Relaxed structures from a DFT study of gaseous CHFBrI; name: bromofluoroiodomethane

They can include metastable forms and fragments. An ion may have rearranged or come apart. Learned potentials proposed many of the starting structures.

The neutral form of CHFBrI (1 Br, 1 C, 1 F, 1 H and 1 I atoms, singlet), relaxed in ωB97X-D3(BJ):
5
pbc="F F F"
C -0.14 -0.088 -0.06
H -0.283 -0.86 -0.811
F -1.339 0.443 0.273
Br 0.653 -0.906 1.484
I 1.11 1.412 -0.886

The cation of CHFBrI (1 Br, 1 C, 1 F, 1 H and 1 I atoms, charge +1, doublet), relaxed in ωB97X-D3(BJ):
5
pbc="F F F"
C -0.15 -0.019 0.269
H -1.216 -0.178 0.416
F 0.497 0.257 1.375
Br 0.65 -1.442 -0.753
I 0.219 1.381 -1.307

The anion of CHFBrI (1 Br, 1 C, 1 F, 1 H and 1 I atoms, charge -1, doublet), relaxed in ωB97X-D3(BJ):
5
pbc="F F F"
C -0.554 -0.174 0.448
H 0.16 0.442 -0.114
F -1.651 -0.544 -0.224
Br 0.156 -1.553 1.513
I 1.889 1.829 -1.623
